Relaxed structures from a DFT study of CN adsorbed on Al/Ir-terminated IrAl(110)

They can include metastable forms and reference structures, such as a clean host or a free molecule. Learned potentials proposed many of the starting structures, and made any amorphous part.

A slab (Al32CIr32N), relaxed in rev-vdW-DF2 with the first 32 atoms held:
66
Lattice="10.4141 0 0 -3.4714 9.8185 0 0 0 22.5" pbc="T T F"
Ir 0.868 1.227 6
Al 3.471 1.227 6
Ir 6.075 1.227 6
Al 8.678 1.227 6
Al 0 3.682 6
Ir 2.603 3.682 6
Al 5.207 3.682 6
Ir 7.81 3.682 6
Ir -0.868 6.136 6
Al 1.736 6.136 6
Ir 4.339 6.136 6
Al 6.943 6.136 6
Al -1.736 8.591 6
Ir 0.868 8.591 6
Al 3.471 8.591 6
Ir 6.075 8.591 6
Al 0 0 8.126
Ir 2.603 0 8.126
Al 5.207 0 8.126
Ir 7.81 0 8.126
Ir -0.868 2.455 8.126
Al 1.736 2.455 8.126
Ir 4.339 2.455 8.126
Al 6.943 2.455 8.126
Al -1.736 4.909 8.126
Ir 0.868 4.909 8.126
Al 3.471 4.909 8.126
Ir 6.075 4.909 8.126
Ir -2.603 7.364 8.126
Al 0 7.364 8.126
Ir 2.603 7.364 8.126
Al 5.207 7.364 8.126
Ir 0.9 1.21 10.211
Ir 6.073 1.234 10.196
Ir 2.605 3.685 10.198
Ir 7.807 3.682 10.192
Ir -0.865 6.142 10.21
Ir 4.336 6.137 10.192
Ir 0.836 8.607 10.228
Ir 6.071 8.595 10.197
Al 3.476 1.24 10.287
Al 8.682 1.229 10.273
Al -0.002 3.674 10.256
Al 5.207 3.689 10.261
Al 1.727 6.14 10.281
Al 6.934 6.126 10.266
Al -1.737 8.58 10.285
Al 3.463 8.591 10.255
Ir 4.36 2.494 12.274
Ir 9.536 2.471 12.265
Ir 0.848 4.877 12.273
Ir 6.054 4.901 12.28
Ir 7.772 7.336 12.253
Ir 2.594 7.392 12.257
Ir 4.318 9.811 12.271
Ir 2.48 0.034 12.376
Al 5.196 0.024 12.437
Al 10.341 0.015 12.502
Al 1.727 2.472 12.533
Al 6.957 2.464 12.539
Al 3.452 4.937 12.522
Al 8.652 4.895 12.525
Al 5.185 7.351 12.533
Al 0.042 7.228 12.743
C -0.536 8.931 14.034
N -0.215 8.008 14.722

A slab (Al32CIr32N), relaxed in rev-vdW-DF2 with the first 32 atoms held:
66
Lattice="10.4141 0 0 -3.4714 9.8185 0 0 0 22.5" pbc="T T F"
Ir 0.868 1.227 6
Al 3.471 1.227 6
Ir 6.075 1.227 6
Al 8.678 1.227 6
Al 0 3.682 6
Ir 2.603 3.682 6
Al 5.207 3.682 6
Ir 7.81 3.682 6
Ir -0.868 6.136 6
Al 1.736 6.136 6
Ir 4.339 6.136 6
Al 6.943 6.136 6
Al -1.736 8.591 6
Ir 0.868 8.591 6
Al 3.471 8.591 6
Ir 6.075 8.591 6
Al 0 0 8.126
Ir 2.603 0 8.126
Al 5.207 0 8.126
Ir 7.81 0 8.126
Ir -0.868 2.455 8.126
Al 1.736 2.455 8.126
Ir 4.339 2.455 8.126
Al 6.943 2.455 8.126
Al -1.736 4.909 8.126
Ir 0.868 4.909 8.126
Al 3.471 4.909 8.126
Ir 6.075 4.909 8.126
Ir -2.603 7.364 8.126
Al 0 7.364 8.126
Ir 2.603 7.364 8.126
Al 5.207 7.364 8.126
Ir 0.871 1.224 10.197
Ir 6.106 1.212 10.228
Ir 2.605 3.681 10.192
Ir 7.807 3.676 10.21
Ir -0.865 6.136 10.193
Ir 4.337 6.134 10.198
Ir 0.869 8.585 10.196
Ir 6.042 8.609 10.211
Al 3.479 1.227 10.255
Al 8.679 1.238 10.285
Al 0.008 3.692 10.267
Al 5.214 3.678 10.281
Al 1.735 6.129 10.261
Al 6.944 6.145 10.256
Al -1.74 8.589 10.273
Al 3.466 8.578 10.286
Ir 2.624 0.007 12.271
Ir 4.347 2.427 12.258
Ir -0.829 2.481 12.253
Ir 0.886 4.918 12.28
Ir 6.092 4.943 12.272
Ir -2.594 7.348 12.265
Ir 2.582 7.325 12.274
Al 1.745 9.794 12.438
Ir 4.461 9.784 12.376
Al 1.757 2.468 12.534
Al -1.711 4.924 12.524
Al 3.489 4.881 12.522
Al 5.215 7.347 12.534
Al -0.015 7.355 12.539
Al -3.399 9.802 12.502
Al 6.897 2.594 12.745
C 7.483 0.894 14.032
N 7.166 1.821 14.718

A slab (Al32CIr32N), relaxed in rev-vdW-DF2 with the first 32 atoms held:
66
Lattice="10.4141 0 0 -3.4714 9.8185 0 0 0 22.5" pbc="T T F"
Ir 0.868 1.227 6
Al 3.471 1.227 6
Ir 6.075 1.227 6
Al 8.678 1.227 6
Al 0 3.682 6
Ir 2.603 3.682 6
Al 5.207 3.682 6
Ir 7.81 3.682 6
Ir -0.868 6.136 6
Al 1.736 6.136 6
Ir 4.339 6.136 6
Al 6.943 6.136 6
Al -1.736 8.591 6
Ir 0.868 8.591 6
Al 3.471 8.591 6
Ir 6.075 8.591 6
Al 0 0 8.126
Ir 2.603 0 8.126
Al 5.207 0 8.126
Ir 7.81 0 8.126
Ir -0.868 2.455 8.126
Al 1.736 2.455 8.126
Ir 4.339 2.455 8.126
Al 6.943 2.455 8.126
Al -1.736 4.909 8.126
Ir 0.868 4.909 8.126
Al 3.471 4.909 8.126
Ir 6.075 4.909 8.126
Ir -2.603 7.364 8.126
Al 0 7.364 8.126
Ir 2.603 7.364 8.126
Al 5.207 7.364 8.126
Ir 0.865 1.231 10.197
Ir 6.043 1.243 10.229
Ir 2.636 3.665 10.211
Ir 7.81 3.689 10.195
Ir -0.87 6.137 10.193
Ir 4.341 6.14 10.198
Ir 0.871 8.597 10.21
Ir 6.073 8.592 10.193
Al 3.471 1.217 10.286
Al 8.671 1.227 10.256
Al 0.005 3.684 10.273
Al 5.212 3.696 10.286
Al 1.735 6.129 10.256
Al 6.944 6.145 10.261
Al -1.743 8.581 10.267
Al 3.464 8.596 10.28
Ir 7.803 0.027 12.259
Ir 9.527 2.448 12.271
Ir 0.859 4.926 12.266
Ir 6.098 4.949 12.273
Ir 2.588 7.331 12.272
Ir 7.794 7.356 12.28
Ir -0.905 9.793 12.254
Ir 4.218 2.495 12.376
Al 6.935 2.481 12.437
Al 1.665 2.471 12.503
Al -1.72 4.918 12.54
Al 3.465 4.929 12.533
Al -0.024 7.35 12.524
Al 5.19 7.392 12.523
Al 6.922 9.805 12.533
Al 1.779 9.679 12.749
C 4.678 1.573 14.031
N 5 0.65 14.719

A slab (Al32CIr32N), relaxed in rev-vdW-DF2 with the first 32 atoms held:
66
Lattice="10.4141 0 0 -3.4714 9.8185 0 0 0 22.5" pbc="T T F"
Ir 0.868 1.227 6
Al 3.471 1.227 6
Ir 6.075 1.227 6
Al 8.678 1.227 6
Al 0 3.682 6
Ir 2.603 3.682 6
Al 5.207 3.682 6
Ir 7.81 3.682 6
Ir -0.868 6.136 6
Al 1.736 6.136 6
Ir 4.339 6.136 6
Al 6.943 6.136 6
Al -1.736 8.591 6
Ir 0.868 8.591 6
Al 3.471 8.591 6
Ir 6.075 8.591 6
Al 0 0 8.126
Ir 2.603 0 8.126
Al 5.207 0 8.126
Ir 7.81 0 8.126
Ir -0.868 2.455 8.126
Al 1.736 2.455 8.126
Ir 4.339 2.455 8.126
Al 6.943 2.455 8.126
Al -1.736 4.909 8.126
Ir 0.868 4.909 8.126
Al 3.471 4.909 8.126
Ir 6.075 4.909 8.126
Ir -2.603 7.364 8.126
Al 0 7.364 8.126
Ir 2.603 7.364 8.126
Al 5.207 7.364 8.126
Ir 0.865 1.232 10.203
Ir 6.088 1.218 10.239
Ir 2.636 3.659 10.231
Ir 7.817 3.699 10.179
Ir -0.87 6.138 10.196
Ir 4.334 6.138 10.203
Ir 0.854 8.579 10.179
Ir 6.022 8.628 10.238
Al 3.468 1.223 10.285
Al 8.687 1.245 10.284
Al 0.016 3.69 10.265
Al 5.21 3.686 10.285
Al 1.733 6.118 10.265
Al 6.94 6.164 10.259
Al -1.762 8.585 10.259
Al 3.458 8.577 10.284
Ir -0.843 2.501 12.273
Ir 4.301 2.482 12.329
Ir 0.867 4.91 12.282
Ir 6.089 4.969 12.265
Ir 2.568 7.325 12.273
Ir 7.797 7.373 12.278
Ir -0.92 9.785 12.265
Al 7.009 2.624 12.367
Al 1.598 9.7 12.368
Ir 4.355 9.807 12.382
Al 1.732 2.454 12.55
Al 3.47 4.912 12.55
Al -0.002 0.01 12.55
Al -1.715 4.959 12.568
Al -0.04 7.328 12.568
Al 5.197 7.362 12.55
C 6.652 0.818 13.687
N 5.666 1.513 13.917

A slab (Al32CIr32N), relaxed in rev-vdW-DF2 with the first 32 atoms held:
66
Lattice="10.4141 0 0 -3.4714 9.8185 0 0 0 22.5" pbc="T T F"
Ir 0.868 1.227 6
Al 3.471 1.227 6
Ir 6.075 1.227 6
Al 8.678 1.227 6
Al 0 3.682 6
Ir 2.603 3.682 6
Al 5.207 3.682 6
Ir 7.81 3.682 6
Ir -0.868 6.136 6
Al 1.736 6.136 6
Ir 4.339 6.136 6
Al 6.943 6.136 6
Al -1.736 8.591 6
Ir 0.868 8.591 6
Al 3.471 8.591 6
Ir 6.075 8.591 6
Al 0 0 8.126
Ir 2.603 0 8.126
Al 5.207 0 8.126
Ir 7.81 0 8.126
Ir -0.868 2.455 8.126
Al 1.736 2.455 8.126
Ir 4.339 2.455 8.126
Al 6.943 2.455 8.126
Al -1.736 4.909 8.126
Ir 0.868 4.909 8.126
Al 3.471 4.909 8.126
Ir 6.075 4.909 8.126
Ir -2.603 7.364 8.126
Al 0 7.364 8.126
Ir 2.603 7.364 8.126
Al 5.207 7.364 8.126
Ir 0.869 1.225 10.193
Ir 6.08 1.225 10.197
Ir 2.608 3.687 10.21
Ir 7.783 3.707 10.211
Ir -0.866 6.139 10.198
Ir 4.364 6.112 10.228
Ir 0.869 8.59 10.192
Ir 6.081 8.592 10.196
Al 3.464 1.217 10.267
Al 8.678 1.232 10.273
Al -0.007 3.678 10.255
Al 5.197 3.678 10.285
Al 1.742 6.131 10.281
Al 6.953 6.146 10.286
Al -1.729 8.595 10.261
Al 3.474 8.584 10.255
Ir 4.328 2.41 12.253
Ir -0.849 2.452 12.265
Ir 0.841 4.882 12.272
Ir -2.573 7.398 12.274
Ir 2.633 7.365 12.259
Ir -0.87 9.798 12.28
Ir 4.339 9.797 12.271
Ir 6.148 4.807 12.377
Al 5.234 7.362 12.437
Al 0.003 0.018 12.539
Al 1.732 2.426 12.524
Al 6.982 2.393 12.502
Al -1.718 4.909 12.534
Al 0.033 7.356 12.523
Al 1.729 9.794 12.532
Al 3.324 4.906 12.748
C 5.126 4.922 14.034
N 4.147 4.915 14.722
